Relaxed structures: Pm-3m SrMg(100) on R-3m LaCuO2(01-12)

4 cells of SrMg(100) on 3 of LaCuO2(01-12), with [011] along [01-1-1]; the film is strained by +2.4% and −2.8% in the plane and +0.3% along its normal. The learned potential PET-MAD placed the film on the substrate, for up to three pairs of terminations. DFT then relaxed up to 6 Å on each side of the interface, with the rest of the substrate held and the rest of the film rigid, and the same atoms of each slab alone.

The interface (18 Cu, 18 La, 12 Mg, 36 O and 12 Sr atoms), relaxed in r2SCAN+rVV10:
96
Lattice="0 6.0539 0 -11.4957 0 0 0 0 43.2" pbc="T T F"
O -11.492 4.649 6.95
O -7.66 4.649 6.95
O -3.828 4.649 6.95
La -9.576 5.849 7.434
La -5.744 5.849 7.434
La -1.912 5.849 7.434
Cu -11.489 2.964 7.526
Cu -7.657 2.964 7.526
Cu -3.825 2.964 7.526
O -11.491 1.242 8.03
O -7.659 1.242 8.03
O -3.827 1.242 8.03
O -9.575 5.856 9.784
O -5.743 5.856 9.784
O -1.911 5.856 9.784
La -7.663 1.182 10.428
La -3.832 1.182 10.428
La 0 1.182 10.428
Cu -9.576 4.185 10.454
Cu -5.744 4.185 10.454
Cu -1.912 4.185 10.454
O -9.579 2.508 11.099
O -5.747 2.508 11.099
O -1.915 2.508 11.099
O -7.664 1.064 12.862
O -3.832 1.064 12.862
O 0 1.064 12.862
La -9.58 2.416 13.52
La -5.748 2.416 13.52
La -1.916 2.416 13.52
Cu -7.664 5.443 13.52
Cu -3.832 5.443 13.52
Cu 0 5.443 13.52
O -7.664 3.768 14.177
O -3.832 3.768 14.177
O 0 3.768 14.177
O -9.58 2.276 15.951
O -5.748 2.276 15.951
O -1.916 2.276 15.951
Cu -9.58 0.602 16.608
Cu -5.748 0.602 16.608
Cu -1.916 0.602 16.608
La -7.664 3.629 16.608
La -3.832 3.629 16.608
La 0 3.629 16.608
O -9.58 4.981 17.266
O -5.748 4.981 17.266
O -1.916 4.981 17.266
O -7.665 3.542 19.053
O -3.814 3.564 19.066
O -0.021 3.564 19.066
La -9.578 4.904 19.716
La -5.753 4.904 19.716
La -1.918 5.004 19.66
Cu -7.665 1.889 19.754
Cu -3.817 1.926 19.813
Cu -0.019 1.927 19.812
O -7.666 0.218 20.416
O -11.474 0.242 20.459
O -3.858 0.242 20.461
O -1.919 4.715 22.012
O -9.557 4.734 22.103
O -5.777 4.733 22.104
Cu -1.92 2.963 22.397
Cu -9.585 3.042 22.727
Cu -5.749 3.041 22.729
La -7.667 0.087 22.812
La -3.832 5.99 22.822
La -0.007 5.991 22.82
O -1.92 1.359 23.25
O -9.662 1.339 23.371
O -5.674 1.339 23.374
Mg -1.921 2.482 24.957
Mg -9.774 1.772 25.325
Mg -5.57 1.769 25.33
Mg -7.68 4.148 25.927
Sr -10.74 4.34 27.616
Sr -4.625 4.342 27.62
Sr -7.68 1.223 27.982
Sr -1.938 1.25 28.02
Mg -7.684 4.262 29.826
Mg -10.556 1.326 30.026
Mg -4.812 1.327 30.028
Mg -1.935 4.283 30.019
Sr -7.684 1.292 32.097
Sr -1.936 1.292 32.097
Sr -10.557 4.319 32.097
Sr -4.81 4.319 32.097
Mg -10.559 1.287 34.182
Mg -4.812 1.287 34.182
Mg -7.686 4.314 34.182
Mg -1.938 4.314 34.182
Sr -7.688 1.287 36.268
Sr -1.94 1.287 36.268
Sr -10.562 4.314 36.268
Sr -4.814 4.314 36.268

The strained slab of Pm-3m SrMg(100) alone (12 Mg and 12 Sr atoms), relaxed in r2SCAN+rVV10:
24
Lattice="0 6.0539 0 -11.4957 0 0 0 0 24" pbc="T T F"
Mg -4.823 1.233 6.72
Mg -10.579 1.265 6.715
Mg -7.681 4.228 6.715
Mg -1.953 4.256 6.72
Sr -7.697 1.225 8.813
Sr -1.949 1.237 8.817
Sr -10.567 4.272 8.81
Sr -4.822 4.258 8.82
Mg -10.57 1.244 10.931
Mg -4.822 1.23 10.933
Mg -7.696 4.259 10.933
Mg -1.944 4.268 10.931
Sr -7.695 1.239 13.03
Sr -1.947 1.239 13.03
Sr -10.569 4.266 13.03
Sr -4.821 4.266 13.03
Mg -10.571 1.234 15.115
Mg -4.823 1.234 15.115
Mg -7.697 4.261 15.115
Mg -1.949 4.261 15.115
Sr -7.7 1.234 17.201
Sr -1.952 1.234 17.201
Sr -10.574 4.261 17.201
Sr -4.826 4.261 17.201

The interface (18 Cu, 18 La, 12 Mg, 36 O and 12 Sr atoms), relaxed in r2SCAN+rVV10:
96
Lattice="0 6.0539 0 -11.4957 0 0 0 0 43.2" pbc="T T F"
O -11.492 4.649 7.04
O -7.66 4.649 7.04
O -3.828 4.649 7.04
La -9.576 5.849 7.524
La -5.744 5.849 7.524
La -1.912 5.849 7.524
Cu -11.489 2.964 7.616
Cu -7.657 2.964 7.616
Cu -3.825 2.964 7.616
O -11.491 1.242 8.119
O -7.659 1.242 8.119
O -3.827 1.242 8.119
O -9.575 5.856 9.874
O -5.743 5.856 9.874
O -1.911 5.856 9.874
La -7.663 1.182 10.518
La -3.832 1.182 10.518
La 0 1.182 10.518
Cu -9.576 4.185 10.543
Cu -5.744 4.185 10.543
Cu -1.912 4.185 10.543
O -9.579 2.508 11.188
O -5.747 2.508 11.188
O -1.915 2.508 11.188
O -7.664 1.064 12.952
O -3.832 1.064 12.952
O 0 1.064 12.952
La -9.58 2.416 13.609
La -5.748 2.416 13.609
La -1.916 2.416 13.609
Cu -7.664 5.443 13.609
Cu -3.832 5.443 13.609
Cu 0 5.443 13.609
O -7.664 3.768 14.267
O -3.832 3.768 14.267
O 0 3.768 14.267
O -9.58 2.276 16.041
O -5.748 2.276 16.041
O -1.916 2.276 16.041
Cu -9.58 0.602 16.698
Cu -5.748 0.602 16.698
Cu -1.916 0.602 16.698
La -7.664 3.629 16.698
La -3.832 3.629 16.698
La 0 3.629 16.698
O -9.58 4.981 17.356
O -5.748 4.981 17.356
O -1.916 4.981 17.356
O -3.831 3.476 19.143
O -11.463 3.578 19.125
O -7.695 3.578 19.125
Cu -7.657 1.908 19.735
Cu -0.005 1.908 19.734
La -9.579 4.975 19.73
Cu -3.831 1.805 19.787
La -5.74 4.801 19.847
La -1.922 4.8 19.847
O -7.591 0.236 20.36
O -0.071 0.236 20.359
O -3.831 0.136 20.452
O -9.579 5.166 22.13
O -5.825 4.929 22.304
O -1.836 4.93 22.304
Cu -9.578 3.433 22.639
La -11.472 0.47 22.688
La -7.686 0.467 22.689
La -3.831 0.26 22.844
Cu -5.797 3.273 23.106
Cu -1.864 3.274 23.105
O -9.578 1.8 23.414
O -5.647 1.562 23.838
O -2.014 1.563 23.837
Sr -9.577 3.01 25.636
Sr -3.829 2.954 25.62
Sr -6.398 0.295 25.987
Sr -1.261 0.293 25.986
Mg -9.577 6.006 27.741
Mg -6.691 3.339 27.95
Mg -0.967 3.337 27.95
Mg -3.829 5.868 28.084
Sr -3.829 3.009 30.024
Sr -9.577 3.097 30
Sr -6.754 0.14 30.074
Sr -0.905 0.139 30.074
Mg -9.577 0.082 32.18
Mg -3.829 0.082 32.18
Mg -6.703 3.109 32.18
Mg -0.955 3.109 32.18
Sr -6.707 0.075 34.277
Sr -0.959 0.075 34.277
Sr -9.581 3.103 34.277
Sr -3.833 3.103 34.277
Mg -9.581 0.075 36.335
Mg -3.833 0.075 36.335
Mg -6.707 3.102 36.335
Mg -0.959 3.102 36.335

The strained slab of Pm-3m SrMg(100) alone (12 Mg and 12 Sr atoms), relaxed in r2SCAN+rVV10:
24
Lattice="0 6.0539 0 -11.4957 0 0 0 0 24" pbc="T T F"
Sr -6.705 0.117 6.804
Sr -0.956 0.118 6.803
Sr -9.575 3.141 6.795
Sr -3.83 3.139 6.798
Mg -9.576 0.103 8.883
Mg -3.832 0.095 8.883
Mg -6.704 3.157 8.882
Mg -0.949 3.166 8.876
Sr -6.702 0.117 10.967
Sr -0.955 0.123 10.964
Sr -9.575 3.138 10.962
Sr -3.826 3.132 10.959
Mg -9.576 0.115 13.05
Mg -3.829 0.115 13.05
Mg -6.703 3.142 13.05
Mg -0.955 3.142 13.05
Sr -6.706 0.109 15.148
Sr -0.959 0.109 15.148
Sr -9.58 3.136 15.148
Sr -3.833 3.136 15.148
Mg -9.58 0.108 17.205
Mg -3.833 0.108 17.205
Mg -6.706 3.135 17.205
Mg -0.959 3.135 17.205
